Relaxed structures: P42/mnm MgF2(101) on R-3m CdCN2(01-12)

3 cells of MgF2(101) on 4 of CdCN2(01-12), with [10-1] along [01-1-1]; the film is strained by +2.7% and −4.0% in the plane and +0.5% along its normal. The learned potential PET-MAD placed the film on the substrate, for up to three pairs of terminations. DFT then relaxed up to 6 Å on each side of the interface, with the rest of the substrate held and the rest of the film rigid, and the same atoms of each slab alone.

The interface (28 C, 28 Cd, 96 F, 48 Mg and 56 N atoms), relaxed in r2SCAN+rVV10:
256
Lattice="0 5.2726 0 -14.1315 0 0 0 0 51.84" pbc="T T F"
N -12.362 1.879 6.598
N -8.829 1.879 6.598
N -5.296 1.879 6.598
N -1.763 1.879 6.598
C -12.362 0.704 6.91
C -8.829 0.704 6.91
C -5.296 0.704 6.91
C -1.764 0.704 6.91
Cd -14.128 3.27 6.997
Cd -10.595 3.27 6.997
Cd -7.062 3.27 6.997
Cd -3.53 3.27 6.997
N -12.363 4.783 7.247
N -8.83 4.783 7.247
N -5.297 4.783 7.247
N -1.764 4.783 7.247
N -10.6 3.132 9.349
N -7.067 3.132 9.349
N -3.534 3.132 9.349
N -0.001 3.132 9.349
Cd -12.366 4.621 9.686
Cd -8.833 4.621 9.686
Cd -5.3 4.621 9.686
Cd -1.767 4.621 9.686
C -10.599 1.978 9.757
C -7.066 1.978 9.757
C -3.533 1.978 9.757
C 0 1.978 9.757
N -10.598 0.822 10.164
N -7.065 0.822 10.164
N -3.532 0.822 10.164
N 0.001 0.822 10.164
N -12.365 4.309 12.047
N -8.832 4.309 12.047
N -5.299 4.309 12.047
N -1.766 4.309 12.047
Cd -10.599 0.538 12.523
Cd -7.066 0.538 12.523
Cd -3.533 0.538 12.523
Cd 0 0.538 12.523
C -12.365 3.175 12.523
C -8.832 3.175 12.523
C -5.299 3.175 12.523
C -1.766 3.175 12.523
N -12.365 2.04 12.998
N -8.832 2.04 12.998
N -5.299 2.04 12.998
N -1.766 2.04 12.998
N -10.599 0.22 14.868
N -7.066 0.22 14.868
N -3.533 0.22 14.868
N 0 0.22 14.868
Cd -12.365 1.722 15.344
Cd -8.832 1.722 15.344
Cd -5.299 1.722 15.344
Cd -1.766 1.722 15.344
C -10.599 4.358 15.344
C -7.066 4.358 15.344
C -3.533 4.358 15.344
C 0 4.358 15.344
N -10.599 3.224 15.82
N -7.066 3.224 15.82
N -3.533 3.224 15.82
N 0 3.224 15.82
N -12.365 1.403 17.689
N -8.832 1.403 17.689
N -5.299 1.403 17.689
N -1.766 1.403 17.689
C -12.365 0.269 18.165
C -8.832 0.269 18.165
C -5.299 0.269 18.165
C -1.766 0.269 18.165
Cd -10.599 2.905 18.165
Cd -7.066 2.905 18.165
Cd -3.533 2.905 18.165
Cd 0 2.905 18.165
N -12.365 4.407 18.641
N -8.832 4.407 18.641
N -5.299 4.407 18.641
N -1.766 4.407 18.641
N -3.505 2.585 20.525
N -10.622 2.654 20.512
N -7.07 2.662 20.476
N -0.01 2.559 20.618
C -7.006 1.489 20.828
C -10.68 1.491 20.905
Cd -8.847 4.19 20.916
C -3.494 1.468 21.036
Cd -12.388 4.071 21.048
Cd -5.266 4.077 20.955
Cd -1.778 4.078 21.039
C -0.025 1.435 21.115
N -6.947 0.322 21.184
N -10.73 0.335 21.302
N -3.485 0.35 21.545
N -0.04 0.302 21.6
N -8.761 1.627 23.332
C -8.767 2.819 23.343
N -5.345 3.829 23.31
N -8.782 4.062 23.251
Cd -7.085 0.172 23.522
N -1.931 3.681 23.507
N -12.276 3.92 23.57
Cd -10.492 0.166 23.672
C -5.472 2.707 23.794
Cd -3.649 0.086 23.851
Cd -0.102 5.03 23.892
C -1.821 2.542 23.972
C -11.907 2.857 24.13
N -5.582 1.593 24.302
N -1.717 1.42 24.462
N -11.516 1.866 24.698
F -8.874 0.561 25.919
F -13.58 0.489 25.951
F -14.122 3.252 25.992
F -3.915 0.534 26.09
F -9.417 3.283 26.065
F -4.499 3.271 26.104
Mg -10.322 1.715 26.58
Mg -5.45 1.698 26.585
Mg -0.857 1.664 26.617
Mg -12.743 4.289 26.836
Mg -8.075 4.359 26.808
Mg -3.216 4.298 26.964
F -6.438 0.08 27.313
F -1.666 0.024 27.45
F -11.195 0.062 27.385
F -7.024 2.731 27.357
F -11.791 2.709 27.485
F -2.302 2.667 27.514
F -14.116 1.587 28.474
F -9.434 1.589 28.451
F -4.714 1.581 28.486
F -13.519 4.234 28.604
F -8.789 4.252 28.596
F -4.084 4.23 28.66
Mg -10.317 0.014 29.232
Mg -5.625 0.001 29.224
Mg -7.941 2.601 29.208
Mg -0.862 0.019 29.279
Mg -12.651 2.612 29.27
Mg -3.234 2.591 29.294
F -11.787 1.028 30.017
F -7.088 1.02 29.987
F -2.353 1.022 30.029
F -11.186 3.68 30.013
F -6.471 3.657 29.99
F -1.76 3.676 30.02
F -13.556 2.566 31.04
F -8.836 2.572 31.019
F -9.441 5.224 31.044
F -4.744 5.23 31.045
F -4.128 2.57 31.053
F -0.009 5.217 31.062
Mg -12.669 0.984 31.803
Mg -7.958 0.984 31.803
Mg -3.248 0.984 31.803
Mg -10.313 3.621 31.803
Mg -5.602 3.621 31.803
Mg -0.892 3.621 31.803
F -11.241 2.078 32.584
F -6.53 2.078 32.584
F -1.82 2.078 32.584
F -11.741 4.713 32.583
F -7.031 4.713 32.583
F -2.32 4.713 32.583
F -13.597 0.927 33.559
F -8.887 0.927 33.559
F -4.176 0.927 33.559
F -14.096 3.564 33.56
F -9.385 3.564 33.56
F -4.675 3.564 33.56
Mg -10.313 2.021 34.341
Mg -5.602 2.021 34.341
Mg -0.892 2.021 34.341
Mg -12.669 4.657 34.34
Mg -7.958 4.657 34.34
Mg -3.248 4.657 34.34
F -11.241 0.478 35.121
F -6.53 0.478 35.121
F -1.82 0.478 35.121
F -11.741 3.114 35.121
F -7.031 3.114 35.121
F -2.32 3.114 35.121
F -14.096 1.964 36.098
F -9.385 1.964 36.098
F -4.675 1.964 36.098
F -13.597 4.6 36.097
F -8.887 4.6 36.097
F -4.176 4.6 36.097
Mg -10.313 0.421 36.879
Mg -5.602 0.421 36.879
Mg -0.892 0.421 36.879
Mg -12.669 3.058 36.879
Mg -7.958 3.058 36.879
Mg -3.248 3.058 36.879
F -11.741 1.514 37.659
F -7.031 1.514 37.659
F -2.32 1.514 37.659
F -11.241 4.151 37.659
F -6.53 4.151 37.659
F -1.82 4.151 37.659
F -14.096 0.365 38.636
F -9.385 0.365 38.636
F -4.675 0.365 38.636
F -13.597 3 38.635
F -8.887 3 38.635
F -4.176 3 38.635
Mg -12.669 1.458 39.416
Mg -7.958 1.458 39.416
Mg -3.248 1.458 39.416
Mg -10.313 4.095 39.417
Mg -5.602 4.095 39.417
Mg -0.892 4.095 39.417
F -11.241 2.551 40.197
F -6.53 2.551 40.197
F -1.82 2.551 40.197
F -11.741 5.187 40.197
F -7.031 5.187 40.197
F -2.32 5.187 40.197
F -13.564 1.417 41.2
F -8.854 1.417 41.2
F -4.143 1.417 41.2
F -14.126 4.052 41.199
F -9.415 4.052 41.199
F -4.705 4.052 41.199
Mg -10.296 2.476 41.967
Mg -5.585 2.476 41.967
Mg -0.875 2.476 41.967
Mg -12.685 5.113 41.967
Mg -7.975 5.113 41.967
Mg -3.264 5.113 41.967
F -11.193 0.883 42.667
F -6.483 0.883 42.667
F -1.772 0.883 42.667
F -11.788 3.52 42.667
F -7.078 3.52 42.667
F -2.367 3.52 42.667
F -9.432 2.4 43.82
F -4.722 2.4 43.82
F -0.011 2.4 43.82
F -13.55 5.036 43.819
F -8.839 5.036 43.819
F -4.129 5.036 43.819
Mg -10.438 0.778 44.467
Mg -5.727 0.778 44.467
Mg -1.017 0.778 44.467
Mg -12.543 3.415 44.465
Mg -7.833 3.415 44.465
Mg -3.122 3.415 44.465
F -11.791 1.881 45.241
F -7.08 1.881 45.241
F -2.37 1.881 45.241
F -11.192 4.519 45.244
F -6.482 4.519 45.244
F -1.771 4.519 45.244

The strained slab of P42/mnm MgF2(101) alone (96 F and 48 Mg atoms), relaxed in r2SCAN+rVV10:
144
Lattice="0 5.2726 0 -14.1315 0 0 0 0 33.6" pbc="T T F"
F -13.545 0.6 7.178
F -8.834 0.601 7.177
F -4.124 0.601 7.177
F -9.444 3.237 7.177
F -4.734 3.237 7.177
F -0.024 3.237 7.178
Mg -10.195 1.694 7.938
Mg -5.484 1.694 7.938
Mg -0.774 1.694 7.939
Mg -12.794 4.33 7.938
Mg -8.084 4.331 7.938
Mg -3.373 4.331 7.938
F -11.194 0.068 8.588
F -6.483 0.067 8.587
F -1.772 0.066 8.587
F -11.797 2.702 8.587
F -7.086 2.703 8.587
F -2.375 2.703 8.587
F -9.448 1.595 9.745
F -4.738 1.595 9.745
F -0.027 1.595 9.745
F -13.541 4.231 9.744
F -8.831 4.231 9.744
F -4.121 4.23 9.744
Mg -12.653 2.624 10.435
Mg -7.942 2.624 10.434
Mg -3.232 2.624 10.434
Mg -10.337 5.261 10.434
Mg -5.626 5.261 10.434
Mg -0.916 5.26 10.435
F -11.798 1.03 11.195
F -7.088 1.03 11.194
F -2.377 1.03 11.195
F -11.19 3.665 11.194
F -6.48 3.665 11.194
F -1.77 3.665 11.194
F -13.545 2.587 12.227
F -8.835 2.587 12.227
F -4.124 2.587 12.226
F -9.445 5.224 12.227
F -4.735 5.224 12.227
F -0.024 5.224 12.227
Mg -12.673 0.992 12.988
Mg -7.962 0.992 12.988
Mg -3.252 0.992 12.988
Mg -10.316 3.628 12.988
Mg -5.606 3.628 12.988
Mg -0.895 3.628 12.988
F -11.244 2.085 13.768
F -6.534 2.085 13.768
F -1.823 2.085 13.768
F -11.745 4.721 13.768
F -7.034 4.721 13.768
F -2.324 4.721 13.768
F -13.601 0.934 14.744
F -8.89 0.934 14.744
F -4.18 0.934 14.744
F -14.1 3.571 14.745
F -9.389 3.571 14.745
F -4.678 3.571 14.745
Mg -10.316 2.028 15.526
Mg -5.606 2.028 15.526
Mg -0.895 2.028 15.526
Mg -12.673 4.665 15.525
Mg -7.962 4.665 15.525
Mg -3.252 4.665 15.525
F -11.244 0.485 16.306
F -6.534 0.485 16.306
F -1.823 0.485 16.306
F -11.745 3.121 16.306
F -7.034 3.121 16.306
F -2.324 3.121 16.306
F -14.1 1.972 17.283
F -9.389 1.972 17.283
F -4.678 1.972 17.283
F -13.601 4.607 17.282
F -8.89 4.607 17.282
F -4.18 4.607 17.282
Mg -10.316 0.429 18.064
Mg -5.606 0.429 18.064
Mg -0.895 0.429 18.064
Mg -12.673 3.065 18.064
Mg -7.962 3.065 18.064
Mg -3.252 3.065 18.064
F -11.745 1.522 18.844
F -7.034 1.522 18.844
F -2.324 1.522 18.844
F -11.244 4.158 18.844
F -6.534 4.158 18.844
F -1.823 4.158 18.844
F -14.1 0.372 19.821
F -9.389 0.372 19.821
F -4.678 0.372 19.821
F -13.601 3.007 19.82
F -8.89 3.007 19.82
F -4.18 3.007 19.82
Mg -12.673 1.465 20.601
Mg -7.962 1.465 20.601
Mg -3.252 1.465 20.601
Mg -10.316 4.102 20.602
Mg -5.606 4.102 20.602
Mg -0.895 4.102 20.602
F -11.244 2.559 21.382
F -6.534 2.559 21.382
F -1.823 2.559 21.382
F -11.745 5.194 21.382
F -7.034 5.194 21.382
F -2.324 5.194 21.382
F -13.568 1.424 22.385
F -8.857 1.424 22.385
F -4.147 1.424 22.385
F -14.13 4.059 22.384
F -9.419 4.059 22.384
F -4.709 4.059 22.384
Mg -10.3 2.484 23.152
Mg -5.589 2.484 23.152
Mg -0.879 2.484 23.152
Mg -12.689 5.12 23.152
Mg -7.978 5.12 23.152
Mg -3.268 5.12 23.152
F -11.197 0.89 23.852
F -6.486 0.89 23.852
F -1.776 0.89 23.852
F -11.792 3.527 23.852
F -7.081 3.527 23.852
F -2.371 3.527 23.852
F -9.436 2.407 25.005
F -4.726 2.407 25.005
F -0.015 2.407 25.005
F -13.554 5.043 25.004
F -8.843 5.043 25.004
F -4.133 5.043 25.004
Mg -10.441 0.785 25.651
Mg -5.731 0.785 25.651
Mg -1.02 0.785 25.651
Mg -12.547 3.422 25.65
Mg -7.837 3.422 25.65
Mg -3.126 3.422 25.65
F -11.794 1.888 26.426
F -7.084 1.888 26.426
F -2.373 1.888 26.426
F -11.196 4.526 26.429
F -6.486 4.526 26.429
F -1.775 4.526 26.429
